Relaxed point defects in CaIn2As2 (P63/mmc)

Each is one defect in a periodic cell, named by the atoms that it adds and removes. Nearby atoms may have rearranged, and its site needn't be the most stable one. Unless it was free, the lattice is the bulk crystal's, which may come from another functional.

Ca in place of one In atom (As28Ca15In27, charge +1), relaxed in r2SCAN+rVV10:
70
Lattice="8.3102 7.1968 0 -2.0775 10.7952 0 0 0 17.6954" pbc="T T T"
As 2.125 13.213 1.747
As -0.031 2.413 1.755
As 2.088 5.982 1.81
As 6.237 6.017 1.812
As 0.003 9.552 1.753
As 4.143 9.592 1.819
As 6.24 13.197 1.812
In 0.004 4.776 2.986
In 4.187 4.778 2.981
In 2.062 8.382 2.987
In 6.251 8.419 2.994
In 4.156 12.009 2.986
In 6.26 15.595 2.982
Ca 0.018 11.994 3.203
In 0.005 4.84 5.777
In 4.16 4.836 5.774
In 2.121 8.377 5.776
In 6.213 8.375 5.783
In 4.202 11.959 5.772
In 6.188 15.566 5.773
In -0.009 11.993 6.317
As 2.076 5.995 7.028
As 6.231 5.999 7.032
As -0.01 9.522 7.032
As 4.154 9.591 7.03
As 2.134 13.224 7.027
As 6.225 13.19 7.033
As -0.064 2.442 7.061
Ca 4.154 7.195 8.841
Ca 2.089 3.636 8.899
Ca -0.002 7.131 8.876
Ca 8.275 7.175 8.903
Ca 2.112 10.767 8.891
Ca 6.183 10.817 8.883
Ca 4.198 14.424 8.875
As 2.071 8.384 10.64
As 6.223 8.403 10.646
As 0.005 11.993 10.639
As -0.01 4.779 10.666
As 4.165 4.797 10.651
As 4.143 12.009 10.656
As 6.251 15.59 10.666
In -0.007 2.374 11.885
In 2.07 5.99 11.875
In 6.228 6.005 11.878
In 0.013 9.604 11.886
In 4.133 9.597 11.875
In 2.056 13.203 11.892
In 6.22 13.19 11.892
In -0.013 2.397 14.659
In 2.064 6.003 14.651
In 6.223 6.008 14.655
In -0.002 9.604 14.658
In 4.141 9.606 14.652
In 2.064 13.205 14.663
In 6.22 13.198 14.666
As -0.001 4.793 15.857
As 4.153 4.811 15.86
As 2.08 8.397 15.863
As 6.222 8.401 15.864
As -0.002 11.997 15.87
As 4.148 12 15.866
As 6.236 15.601 15.855
Ca 2.082 3.596 17.677
Ca 0.004 7.187 17.678
Ca 4.153 7.202 17.685
Ca -2.073 10.794 17.675
Ca 2.079 10.792 17.682
Ca 6.225 10.798 17.685
Ca 4.166 14.408 17.681

Ca in place of one In atom (As28Ca15In27, charge -3), relaxed in r2SCAN+rVV10:
70
Lattice="8.3102 7.1968 0 -2.0775 10.7952 0 0 0 17.6954" pbc="T T T"
Ca 2.095 3.738 0.001
Ca -0.049 7.305 0.008
Ca 4.237 14.536 0.009
Ca 4.174 7.309 0.067
Ca 2.115 10.948 0.052
Ca 6.19 10.926 0.052
As 6.438 6.193 1.588
As -0.053 2.555 1.675
As 1.999 6.126 1.7
As 0.012 9.685 1.721
As 2.174 13.488 1.679
As 4.141 9.707 1.891
As 6.221 13.29 1.906
In 0.056 4.862 3.013
In 2.028 8.477 3.017
In 6.3 8.472 2.992
In 6.274 15.757 3.007
In 4.268 5.25 3.064
Ca 0.069 12.225 3.057
In 4.037 12.188 3.068
In 3.887 4.336 5.734
In 0.022 4.721 5.819
In 2.04 8.298 5.826
In 6.213 8.27 5.795
In 6.22 15.595 5.822
In 4.025 11.995 5.888
In 0.146 11.926 5.994
As 6.106 5.854 6.968
As 4.136 9.525 7.007
As 6.208 13.15 6.996
As -0.042 2.338 7.093
As 2.039 5.938 7.109
As -0.023 9.45 7.185
As 2.132 12.996 7.511
Ca 4.142 7.115 8.775
Ca 6.195 10.754 8.795
Ca 6.18 17.913 8.774
Ca 2.043 3.536 8.864
Ca -0.03 7.093 8.873
Ca 4.19 14.366 8.884
Ca 2.065 10.588 8.954
As 6.217 8.346 10.63
As -0.015 4.731 10.691
As 4.151 4.773 10.672
As 2.092 8.29 10.718
As -0.026 11.937 10.683
As 4.177 11.934 10.679
As 6.228 15.556 10.703
In 2.074 13.156 11.845
In -0.039 2.322 11.886
In 2.063 5.91 11.927
In 6.209 5.974 11.89
In 0.003 9.542 11.889
In 4.167 9.538 11.893
In 6.224 13.134 11.898
In 2.117 13.311 14.624
In -0.013 2.479 14.657
In 2.081 6.073 14.696
In 6.228 6.107 14.659
In 0.049 9.681 14.653
In 4.162 9.674 14.661
In 6.25 13.27 14.654
As 0.056 12.105 15.822
As 6.264 15.687 15.819
As -0.007 4.862 15.88
As 4.187 4.895 15.883
As 2.106 8.48 15.902
As 6.233 8.491 15.895
As 4.169 12.083 15.863
Ca 0.111 0.159 17.595

Ca in place of one As atom (As27Ca15In28, charge +1), relaxed in r2SCAN+rVV10:
70
Lattice="8.3102 7.1968 0 -2.0775 10.7952 0 0 0 17.6954" pbc="T T T"
Ca 2.068 10.757 0.006
As 6.148 5.994 1.729
As 4.387 9.57 1.714
As 2.014 5.905 1.821
As 6.24 13.1 1.795
As 1.954 13.157 1.822
As 0.009 9.491 1.851
Ca -0.034 3.952 2.801
In 6.553 8.323 2.942
In -0.349 11.944 2.878
In 4.105 4.761 3.042
In 2.342 8.463 2.984
In 4.122 11.955 2.998
In 6.059 15.583 2.971
In 0.061 6.776 4
In -0.053 11.98 5.719
In 4.155 4.755 5.815
In 2.13 8.343 5.817
In 6.309 8.359 5.783
In 4.161 11.953 5.782
In 6.218 15.517 5.806
In 0.002 4.558 5.877
As 0.009 9.562 6.939
As 6.228 5.957 6.998
As 4.209 9.541 6.98
As 2.047 13.125 6.964
As 6.213 13.13 7.048
As 2.083 5.942 7.053
As 0 2.247 7.19
Ca 2.093 3.534 8.839
Ca -0.008 7.141 8.791
Ca 4.159 7.146 8.835
Ca 2.081 10.744 8.792
Ca 4.138 14.334 8.815
Ca 6.236 10.743 8.854
Ca 6.242 17.875 8.869
As 0.011 4.747 10.638
As 6.233 8.337 10.643
As 2.069 8.35 10.628
As 0.005 11.919 10.629
As 4.144 11.931 10.649
As 4.161 4.749 10.653
As 6.238 15.508 10.651
In 0.002 2.341 11.831
In 6.239 5.945 11.844
In 2.068 5.955 11.841
In 2.055 13.132 11.832
In 6.231 13.118 11.847
In -0.009 9.536 11.858
In 4.142 9.526 11.851
In -0.01 2.347 14.609
In 2.073 5.98 14.623
In 6.279 5.981 14.614
In 4.137 9.528 14.629
In -0.013 9.552 14.639
In 6.224 13.142 14.622
In 2.009 13.168 14.597
As 4.198 4.782 15.796
As 4.09 11.969 15.793
As 0.016 4.73 15.874
As 2.061 8.365 15.874
As 6.255 8.363 15.878
As -0.025 11.952 15.888
As 6.233 15.527 15.865
Ca 2.247 3.618 17.527
Ca 6.106 10.85 17.455
Ca 4.109 7.162 17.643
Ca 6.245 17.858 17.644
Ca -0.008 7.129 17.683
Ca 4.146 14.323 17.681

Ca in place of one As atom (As27Ca15In28, charge +3), relaxed in r2SCAN+rVV10:
70
Lattice="8.3102 7.1968 0 -2.0775 10.7952 0 0 0 17.6954" pbc="T T T"
As 6.352 5.886 1.721
As 2.152 6.004 1.684
As 1.909 13.285 1.726
As 0.012 9.642 1.764
As 4.348 9.553 1.975
As 6.302 13.012 1.95
In 6.611 8.184 2.933
In 3.867 12.097 2.949
In -0.391 12.183 2.884
In 0.319 4.702 2.96
In 4.215 4.854 3.007
In 2.073 8.395 3.016
In 6.366 15.527 3.024
Ca 6.15 10.828 4.471
In -0.051 11.976 5.685
In 0.291 4.834 5.839
In 4.189 4.801 5.782
In 6.339 8.111 5.816
In 2.091 8.406 5.78
In 3.868 12.159 5.81
In 6.314 15.55 5.782
As 4.243 9.618 6.81
As 6.256 13.086 6.826
As -0.022 2.402 6.968
As 0.027 9.615 6.986
As 6.282 5.866 7.067
As 2.186 6.048 7.078
As 1.923 13.233 7.059
Ca 0.003 7.196 8.814
Ca 2.096 10.762 8.826
Ca 6.252 10.776 8.832
Ca 2.043 3.603 8.914
Ca 4.225 7.207 8.87
Ca -2.03 10.786 8.85
Ca 4.174 14.324 8.87
As 0.005 4.803 10.633
As 4.186 4.788 10.638
As 2.106 8.377 10.618
As 6.27 8.393 10.626
As 0.027 11.971 10.641
As 4.165 11.953 10.625
As 6.259 15.563 10.624
In 0.022 2.397 11.838
In 2.089 5.986 11.845
In 6.26 5.992 11.83
In 0.022 9.568 11.845
In 2.094 13.177 11.838
In 6.227 13.171 11.837
In 4.173 9.562 11.851
In 0.038 2.391 14.606
In 2.105 5.999 14.624
In 6.301 6.002 14.598
In 4.178 9.546 14.629
In 0.057 9.561 14.622
In 6.241 13.133 14.603
In 2.097 13.183 14.608
As 4.231 4.808 15.802
As 0.028 11.979 15.85
As 4.163 11.955 15.841
As 6.273 15.53 15.811
As 0.017 4.775 15.866
As 2.12 8.375 15.889
As 6.304 8.395 15.869
Ca 2.187 3.655 17.459
Ca -2.009 10.655 17.531
Ca 4.255 7.205 17.63
Ca 6.192 10.806 17.588
Ca 4.195 14.327 17.592
Ca 0.009 7.176 17.653
Ca 2.105 10.772 17.662

Ca in place of one As atom (As27Ca15In28, charge -1), relaxed in r2SCAN+rVV10:
70
Lattice="8.3102 7.1968 0 -2.0775 10.7952 0 0 0 17.6954" pbc="T T T"
Ca 2.136 3.622 0.128
Ca 6.223 17.933 0.121
Ca 6.212 10.828 0.153
As 6.123 5.883 1.743
As 4.01 9.636 1.733
As 2.235 13.161 1.725
As 2.185 6.1 1.755
As 0.023 9.444 1.756
As 6.196 13.348 1.754
In -0.01 12.014 2.549
In 0.025 4.764 2.568
In 6.237 8.418 2.558
In 4.112 4.709 3.013
In 4.259 11.988 3
In 6.185 15.685 3.017
In 2.078 8.397 3.069
Ca -0.004 2.38 4.154
In 0.01 5.054 5.672
In 6.004 8.273 5.687
In 0.225 11.868 5.681
In 4.141 4.746 5.806
In 2.085 8.393 5.844
In 4.206 11.996 5.796
In 6.208 15.639 5.808
As -0.006 2.4 6.984
As 2.105 6.006 7.071
As 6.18 5.97 7.071
As -0.003 9.567 7.074
As 4.12 9.618 7.08
As 2.128 13.164 7.07
As 6.227 13.246 7.057
Ca 2.064 3.581 8.782
Ca 8.298 7.217 8.783
Ca 6.25 10.796 8.78
Ca 0.006 7.19 8.86
Ca 4.152 7.211 8.865
Ca 2.062 10.789 8.87
Ca 4.153 14.395 8.882
As -0.008 4.785 10.634
As 6.245 8.398 10.634
As -0.007 12.007 10.637
As 4.144 4.792 10.678
As 2.074 8.393 10.698
As 4.163 11.986 10.678
As 6.233 15.602 10.676
In -0.01 2.4 11.867
In 2.044 5.975 11.882
In 6.219 6.014 11.887
In -0.016 9.626 11.878
In 4.174 9.585 11.883
In 2.061 13.182 11.892
In 6.238 13.19 11.888
In -0.008 2.398 14.651
In 2.033 5.964 14.657
In 6.224 6.023 14.675
In -0.009 9.642 14.654
In 4.194 9.574 14.661
In 2.057 13.172 14.681
In 6.246 13.18 14.676
As 2.078 8.392 15.814
As -0.003 4.746 15.939
As 4.134 4.794 15.854
As 6.281 8.418 15.941
As -0.04 12.021 15.938
As 4.173 11.965 15.865
As 6.249 15.613 15.854
Ca 0.024 7.181 17.638
Ca 4.153 7.224 17.636
Ca 2.047 10.774 17.639
Ca 4.165 14.392 17.597

Ca in place of one As atom (As27Ca15In28, charge +2, atomic moments summing to 0.5 μB), relaxed in r2SCAN+rVV10:
70
Lattice="8.3102 7.1968 0 -2.0775 10.7952 0 0 0 17.6954" pbc="T T T"
As 6.311 5.879 1.734
As 2.168 6.014 1.693
As 1.846 13.242 1.744
As 0.065 9.55 1.755
As 6.237 13.059 1.941
As 4.398 9.546 1.999
In 0.277 4.546 2.791
In 6.787 8.194 2.907
In -0.452 12.045 2.87
In 3.848 12.077 2.932
In 4.19 4.818 3.006
In 2.127 8.35 3.025
In 6.347 15.524 3.002
Ca 6.163 10.858 4.458
In 0.31 4.907 5.706
In -0.064 11.991 5.681
In 4.18 4.814 5.787
In 6.359 8.132 5.782
In 2.102 8.414 5.788
In 3.869 12.167 5.8
In 6.306 15.559 5.769
As 4.25 9.629 6.818
As 6.248 13.101 6.832
As -0.021 2.452 6.95
As 0.024 9.619 6.988
As 6.279 5.892 7.062
As 2.174 6.051 7.093
As 1.923 13.236 7.062
Ca -0.011 7.199 8.802
Ca -2.033 10.814 8.825
Ca 2.093 10.769 8.816
Ca 6.257 10.791 8.809
Ca 2.03 3.614 8.894
Ca 4.221 7.224 8.857
Ca 4.18 14.335 8.852
As 0.002 4.81 10.641
As 4.184 4.794 10.636
As 2.102 8.389 10.622
As 6.268 8.404 10.627
As 0.025 11.981 10.64
As 4.163 11.96 10.623
As 6.255 15.578 10.625
In 0.021 2.401 11.845
In 2.09 5.994 11.846
In 6.255 6.002 11.838
In 2.093 13.184 11.844
In 6.221 13.183 11.84
In 0.018 9.58 11.85
In 4.173 9.573 11.86
In 0.037 2.383 14.62
In 2.111 5.997 14.63
In 6.3 6.007 14.617
In 4.189 9.547 14.645
In 0.054 9.565 14.634
In 6.237 13.138 14.613
In 2.098 13.179 14.624
As 4.228 4.804 15.816
As 6.272 15.53 15.825
As 0.018 4.773 15.858
As 2.123 8.371 15.889
As 6.312 8.397 15.896
As 0.027 11.976 15.871
As 4.168 11.954 15.856
Ca 2.17 3.669 17.494
Ca -2.002 10.634 17.589
Ca 6.211 10.821 17.641
Ca 4.186 14.322 17.64
Ca 0.01 7.154 17.675
Ca 4.255 7.211 17.666
Ca 2.115 10.755 17.681

In in place of one As atom (As27Ca14In29, charge +4), relaxed in r2SCAN+rVV10:
70
Lattice="8.3102 7.1968 0 -2.0775 10.7952 0 0 0 17.6954" pbc="T T T"
As 2.059 5.91 1.771
As 6.237 6.058 1.783
As -0.03 9.575 1.779
As 4.075 9.58 1.783
As 2.156 13.225 1.763
As 6.218 13.23 1.773
In 0.015 2.446 2.293
In 2.011 8.354 3.041
In 0.278 11.898 3.049
In 4.189 11.989 3.046
In 4.156 4.789 3.054
In 5.905 8.314 3.141
In 6.194 15.667 3.064
In -0.061 5.238 3.197
In 4.182 4.785 5.831
In 2.083 8.37 5.819
In 0.044 11.972 5.845
In 4.169 11.983 5.819
In 6.244 15.583 5.838
In 0.013 4.776 5.948
In 6.257 8.387 5.913
As 0.031 2.371 7.025
As 2.099 5.989 7.043
As 6.239 5.988 7.044
As 0.013 9.584 7.023
As 4.145 9.586 7.015
As 2.097 13.183 7.029
As 6.219 13.191 7.042
Ca 2.102 3.593 8.864
Ca 0.005 7.191 8.859
Ca 4.155 7.19 8.872
Ca -2.066 10.77 8.869
Ca 2.077 10.788 8.862
Ca 6.228 10.788 8.856
Ca 4.155 14.399 8.88
As 0.003 4.791 10.643
As 6.238 8.396 10.646
As 4.158 4.796 10.682
As 2.078 8.393 10.682
As 0.003 11.99 10.658
As 4.151 11.986 10.671
As 6.241 15.578 10.679
In -0.007 2.4 11.842
In 6.231 6.007 11.847
In 6.234 13.175 11.849
In 2.054 5.986 11.856
In -0.006 9.603 11.851
In 4.161 9.585 11.857
In 2.065 13.186 11.85
In -0.016 2.404 14.615
In 2.044 5.994 14.636
In 6.247 6.027 14.619
In 0.004 9.597 14.627
In 4.15 9.584 14.64
In 6.229 13.15 14.628
In 2.047 13.202 14.622
As 4.17 4.818 15.804
As 2.073 8.393 15.832
As 4.13 11.998 15.828
As 6.239 15.57 15.8
As -0.008 4.757 15.896
As 6.256 8.414 15.882
As -0.027 12.001 15.851
Ca 2.206 3.606 17.56
Ca 0.018 7.173 17.617
Ca 4.145 7.207 17.63
Ca 2.045 10.791 17.63
Ca 6.119 10.838 17.609
Ca 4.166 14.42 17.607
Ca 6.245 17.88 17.567

In in place of one As atom (As27Ca14In29, charge -2), relaxed in r2SCAN+rVV10:
70
Lattice="8.3102 7.1968 0 -2.0775 10.7952 0 0 0 17.6954" pbc="T T T"
Ca 2.133 3.621 0.014
Ca 0.013 7.179 0.044
Ca 4.162 7.223 0.041
Ca 2.048 10.788 0.043
Ca 6.181 10.839 0.045
Ca 4.154 14.396 0.034
Ca 6.225 17.932 0.013
In 0.005 2.397 1.733
As 2.132 6.038 1.83
As 6.162 5.962 1.827
As 0.007 9.529 1.828
As 4.094 9.627 1.826
As 2.133 13.154 1.818
As 6.23 13.269 1.835
In 4.142 4.737 3.043
In 0.025 4.806 2.984
In 6.222 8.403 2.983
In 0.01 11.98 2.995
In 4.207 12.008 3.043
In 6.201 15.642 3.04
In 2.085 8.396 3.061
In 4.154 4.788 5.834
In 0.013 4.866 5.764
In 2.083 8.396 5.844
In 6.176 8.366 5.765
In 0.068 11.951 5.774
In 4.165 12 5.833
In 6.23 15.602 5.83
As -0.002 2.399 6.962
As 2.094 6.003 7.088
As 6.219 5.985 7.08
As -0.009 9.574 7.091
As 4.137 9.612 7.086
As 2.086 13.195 7.088
As 6.226 13.206 7.075
Ca 2.053 3.583 8.809
Ca 8.304 7.222 8.808
Ca 6.254 10.785 8.805
Ca 0.002 7.182 8.856
Ca 4.166 7.206 8.853
Ca 2.064 10.795 8.855
Ca 4.156 14.389 8.855
As -0.001 4.778 10.665
As 4.148 4.791 10.651
As 2.083 8.388 10.666
As 6.245 8.4 10.667
As -0.009 11.997 10.667
As 4.165 11.978 10.652
As 6.237 15.6 10.65
In -0.007 2.393 11.925
In 2.069 5.985 11.885
In 6.224 5.989 11.877
In -0.008 9.593 11.883
In 4.152 9.592 11.889
In 2.079 13.191 11.872
In 6.222 13.196 11.874
In -0.009 2.4 14.718
In 2.056 5.997 14.665
In 6.226 6.01 14.658
In 0.004 9.6 14.662
In 4.15 9.583 14.67
In 2.07 13.192 14.652
In 6.232 13.19 14.654
As -0.003 4.81 15.889
As 4.164 4.807 15.868
As 2.077 8.389 15.887
As 6.224 8.391 15.898
As 0.015 11.986 15.882
As 4.147 11.996 15.869
As 6.238 15.582 15.868

In in place of one As atom (As27Ca14In29, charge +1, atomic moments summing to 0.5 μB), relaxed in r2SCAN+rVV10:
70
Lattice="8.3102 7.1968 0 -2.0775 10.7952 0 0 0 17.6954" pbc="T T T"
Ca -2.052 10.673 0.018
Ca 6.156 10.876 0.017
As 2.131 5.998 1.796
As 6.164 5.959 1.788
As 0.025 9.47 1.8
As 4.097 9.611 1.789
As 2.131 13.163 1.78
As 6.174 13.31 1.779
In -0.008 2.404 2.217
In -0.057 5.048 2.986
In 0.158 11.826 2.981
In 4.201 11.997 3.039
In 4.13 4.716 3.058
In 2.086 8.343 3.068
In 5.978 8.258 3.053
In 6.191 15.657 3.059
In 0.005 4.838 5.79
In 4.165 4.78 5.834
In 2.094 8.39 5.839
In 6.238 8.392 5.841
In 0.054 11.968 5.786
In 4.173 12.001 5.813
In 6.239 15.601 5.833
As 0.025 2.408 6.955
As 2.083 5.992 7.042
As 6.224 5.998 7.047
As 0.009 9.591 7.045
As 4.159 9.604 7.037
As 2.093 13.18 7.047
As 6.228 13.205 7.041
Ca 0.005 0.008 8.836
Ca 2.084 3.599 8.84
Ca 6.245 10.798 8.833
Ca 0 7.198 8.862
Ca 4.149 7.202 8.867
Ca 2.079 10.796 8.865
Ca 4.156 14.398 8.875
As -0.003 4.795 10.65
As 6.239 8.404 10.646
As -0.004 12.003 10.649
As 4.154 4.804 10.683
As 2.076 8.406 10.689
As 4.154 11.992 10.679
As 6.232 15.601 10.676
In -0.009 2.403 11.872
In 2.053 5.994 11.879
In 6.226 6.02 11.885
In -0.016 9.619 11.884
In 4.165 9.595 11.892
In 2.059 13.193 11.884
In 6.23 13.195 11.88
In 0 2.397 14.652
In 2.05 5.994 14.653
In 6.253 6.033 14.667
In 0 9.621 14.659
In 4.181 9.577 14.673
In 2.045 13.194 14.662
In 6.235 13.167 14.66
As 4.161 4.816 15.847
As 0.003 4.762 15.917
As 2.081 8.396 15.858
As -0.025 12.009 15.928
As 4.142 11.988 15.866
As 6.247 15.581 15.86
As 6.283 8.422 15.951
Ca 4.142 14.397 17.632
Ca 2.181 3.638 17.685
Ca 0.026 7.168 17.657
Ca 4.155 7.225 17.662
Ca 2.05 10.775 17.673

In in place of one As atom (As27Ca14In29, charge -1, atomic moments summing to 0.5 μB), relaxed in r2SCAN+rVV10:
70
Lattice="8.3102 7.1968 0 -2.0775 10.7952 0 0 0 17.6954" pbc="T T T"
Ca 0.019 7.178 0.014
Ca 4.161 7.231 0.007
Ca 2.041 10.781 0.013
Ca 2.141 3.626 0.051
Ca 6.181 10.84 0.069
Ca 6.222 17.925 0.052
As 6.146 5.937 1.805
As 2.154 6.053 1.81
As 0.009 9.505 1.814
As 4.075 9.635 1.8
As 2.159 13.15 1.796
As 6.218 13.293 1.815
In 0.001 2.401 1.978
In 4.133 4.721 3.046
In 0.027 4.936 2.969
In 6.111 8.335 2.966
In 0.112 11.917 2.977
In 4.223 12.005 3.043
In 6.191 15.656 3.044
In 2.091 8.396 3.064
In 4.159 4.78 5.831
In 0.011 4.851 5.761
In 2.089 8.394 5.84
In 6.19 8.372 5.76
In 0.058 11.959 5.768
In 4.171 11.995 5.827
In 6.232 15.601 5.827
As 0.001 2.397 6.943
As 2.088 5.997 7.064
As 6.219 5.994 7.061
As -0.002 9.583 7.067
As 4.148 9.604 7.068
As 2.088 13.182 7.068
As 6.232 13.204 7.058
Ca -0.004 0.016 8.813
Ca 2.063 3.587 8.813
Ca 6.251 10.787 8.811
Ca 0.002 7.189 8.853
Ca 4.158 7.201 8.853
Ca 2.072 10.79 8.855
Ca 4.154 14.394 8.854
As -0.002 4.784 10.654
As 4.15 4.794 10.664
As 2.078 8.392 10.677
As 6.242 8.398 10.655
As -0.007 11.999 10.654
As 4.161 11.987 10.662
As 6.234 15.596 10.662
In -0.009 2.397 11.899
In 2.061 5.985 11.886
In 6.224 6 11.884
In -0.012 9.604 11.884
In 4.159 9.594 11.887
In 2.069 13.19 11.881
In 6.227 13.192 11.883
In -0.008 2.4 14.688
In 2.048 5.989 14.668
In 6.23 6.015 14.669
In -0.005 9.612 14.666
In 4.161 9.582 14.67
In 2.057 13.19 14.667
In 6.23 13.183 14.67
As -0.004 4.784 15.914
As 4.154 4.805 15.872
As 2.076 8.392 15.869
As 6.247 8.405 15.917
As -0.012 12 15.913
As 4.148 11.986 15.876
As 6.24 15.59 15.875
Ca 4.154 14.393 17.69

As in place of one Ca atom (As29Ca13In28, charge +1), loosely relaxed in r2SCAN+rVV10:
70
Lattice="8.3102 7.1968 0 -2.0775 10.7952 0 0 0 17.6954" pbc="T T T"
As 7.972 7.104 0.001
Ca -0.016 7.193 0
Ca 4.135 14.381 0.001
As -0.032 2.279 1.684
As 6.347 6.062 1.743
As -0.082 9.645 1.695
As 2.049 5.983 1.806
As 4.133 9.589 1.794
As 2.071 13.195 1.809
As 6.219 13.193 1.802
In -0.034 4.727 2.983
In 4.094 4.771 3.014
In 2.012 8.427 2.98
In 6.22 8.428 3.047
In -0.038 11.979 2.995
In 4.155 11.988 3.029
In 6.293 15.59 3.039
In 0.004 4.761 5.783
In 4.223 4.824 5.817
In 2.07 8.416 5.773
In 6.242 8.403 5.823
In 0.007 11.994 5.783
In 4.176 11.991 5.803
In 6.259 15.6 5.818
As 0.007 2.396 7.035
As 2.083 5.996 6.958
As 6.258 6.006 7.044
As 0.013 9.609 7.036
As 4.145 9.594 7.02
As 2.082 13.208 6.997
As 6.252 13.192 7.015
Ca 2.078 3.601 8.837
Ca 0.023 7.202 8.838
Ca 4.149 7.2 8.84
Ca -2.051 10.807 8.842
Ca 6.232 10.801 8.84
Ca 4.166 14.385 8.847
Ca 2.086 10.809 8.851
As 4.155 4.789 10.642
As 6.247 8.397 10.64
As 6.252 15.61 10.637
As -0.008 4.807 10.677
As 2.094 8.414 10.695
As 0.002 12.002 10.661
As 4.167 11.993 10.728
In 6.227 5.995 11.841
In -0.007 2.401 11.885
In 2.079 5.998 11.877
In -0.007 9.608 11.901
In 4.2 9.571 11.895
In 2.055 13.203 11.903
In 6.238 13.252 11.885
In 6.196 5.963 14.614
In 0.017 2.386 14.671
In 2.064 5.99 14.652
In -0.034 9.646 14.687
In 4.111 9.597 14.703
In 1.997 13.17 14.688
In 6.214 13.217 14.688
As -0.017 4.809 15.879
As 4.146 4.796 15.884
As 2.059 8.39 15.886
As 4.147 12.006 15.88
As 6.342 8.297 15.971
As -0.058 11.977 15.971
As 6.201 15.734 15.987
Ca 2.067 3.602 17.682
Ca 4.12 7.191 17.691
Ca 2.067 10.799 17.689
Ca 6.216 10.807 17.687

As in place of one In atom (As29Ca14In27, charge -2), loosely relaxed in r2SCAN+rVV10:
70
Lattice="8.3102 7.1968 0 -2.0775 10.7952 0 0 0 17.6954" pbc="T T T"
Ca 8.242 7.259 0.001
Ca 2.061 10.781 0.043
Ca 6.243 10.797 0.047
Ca 4.195 14.393 0.033
Ca 2.042 3.593 0.122
Ca 4.125 7.192 0.061
As -0.139 9.497 1.57
As 0.013 2.368 1.792
As 6.195 5.988 1.827
As 4.171 9.609 1.821
As 2.138 13.214 1.816
As 6.284 13.21 1.819
As 2.053 6.082 1.865
In 0.035 4.725 2.983
In 4.094 4.824 3.028
In 6.305 8.427 2.988
In 4.196 12.017 3.016
In 6.24 15.614 3.006
In 1.976 8.756 3.076
As 0.721 11.502 3.112
In 0.023 12.029 5.704
In -0.012 4.781 5.776
In 4.154 4.775 5.815
In 2.026 8.387 5.823
In 6.24 8.417 5.78
In 4.122 12.018 5.798
In 6.262 15.618 5.805
As 2.057 5.982 7.045
As 6.225 6.013 7.022
As 4.135 9.601 7.018
As 6.226 13.207 7.026
As -0.028 2.411 7.068
As -0.018 9.6 7.106
As 2.101 13.218 7.114
Ca 2.059 3.591 8.821
Ca -0.018 7.193 8.843
Ca 4.139 7.204 8.808
Ca 8.303 7.213 8.822
Ca 2.062 10.803 8.818
Ca 6.213 10.811 8.818
Ca 4.166 14.42 8.839
As 4.142 4.806 10.646
As 6.214 8.398 10.648
As -0.008 4.798 10.672
As 2.071 8.397 10.66
As -0.003 11.998 10.665
As 4.144 12.004 10.652
As 6.226 15.604 10.681
In -0.022 2.392 11.877
In 2.069 6.003 11.89
In 6.199 6.004 11.885
In -0.008 9.606 11.897
In 4.14 9.608 11.873
In 2.065 13.21 11.885
In 6.211 13.195 11.889
In -0.018 2.364 14.654
In 2.078 5.981 14.673
In 6.19 5.979 14.665
In -0.009 9.601 14.681
In 4.134 9.602 14.651
In 2.059 13.198 14.672
In 6.21 13.184 14.668
As -0.001 4.761 15.852
As 4.142 4.781 15.923
As 2.085 8.392 15.877
As 6.196 8.387 15.861
As -0.004 11.999 15.885
As 4.137 11.989 15.889
As 6.218 15.592 15.865
Ca 0.011 7.119 17.652

As in place of one In atom (As29Ca14In27, charge -4), loosely relaxed in r2SCAN+rVV10:
70
Lattice="8.3102 7.1968 0 -2.0775 10.7952 0 0 0 17.6954" pbc="T T T"
Ca -0.064 7.062 0.001
Ca 4.052 7.236 0.047
Ca 2.051 3.547 0.15
Ca 2.083 10.82 0.061
Ca 6.163 10.867 0.089
Ca 4.041 14.419 0.101
Ca 8.302 7.193 0.16
As 0.236 9.279 1.65
As -0.103 2.613 1.8
As 5.987 6.02 1.802
As 1.985 13.093 1.823
As 2.05 5.949 1.872
As 4.179 9.625 1.854
As 6.109 13.353 1.86
As -1.055 11.042 2.792
In 4.06 4.623 3.042
In -0.145 4.931 3.028
In 6.3 8.419 2.995
In 4.068 12.053 3.036
In 2.188 8.347 3.069
In 6.115 15.816 3.065
In 0.244 12.144 5.167
In 4.227 4.719 5.843
In 0.019 4.801 5.813
In 2.103 8.402 5.84
In 6.325 8.42 5.781
In 6.3 15.56 5.822
In 4.161 12.054 5.853
As 0.104 2.389 6.971
As 2.125 5.981 7.048
As 6.273 6.029 7.043
As 4.197 9.602 7.044
As 0.045 9.673 6.972
As 6.275 13.177 7.124
As 2.228 13.251 7.256
Ca -1.994 10.83 8.726
Ca 2.127 3.571 8.778
Ca 0.051 7.243 8.776
Ca 4.196 7.207 8.802
Ca 2.101 10.819 8.781
Ca 6.305 10.764 8.783
Ca 4.265 14.447 8.887
As 0.049 4.794 10.642
As 6.282 8.383 10.645
As 4.193 4.811 10.663
As 2.121 8.416 10.66
As 0.034 11.992 10.664
As 4.209 11.983 10.672
As 6.304 15.629 10.684
In 0.028 2.399 11.882
In 2.108 6.006 11.873
In 6.263 6.005 11.906
In 0.048 9.615 11.921
In 4.209 9.593 11.891
In 2.111 13.193 11.873
In 6.281 13.202 11.879
In -0.039 2.363 14.673
In 2.037 5.998 14.653
In 6.182 5.997 14.702
In -0.047 9.602 14.712
In 4.14 9.584 14.683
In 2.028 13.201 14.668
In 6.213 13.206 14.674
As -0.013 4.758 15.863
As 4.095 4.799 15.889
As 2.05 8.388 15.878
As 6.212 8.391 15.928
As -0.031 11.994 15.908
As 4.13 12.006 15.864
As 6.192 15.598 15.914
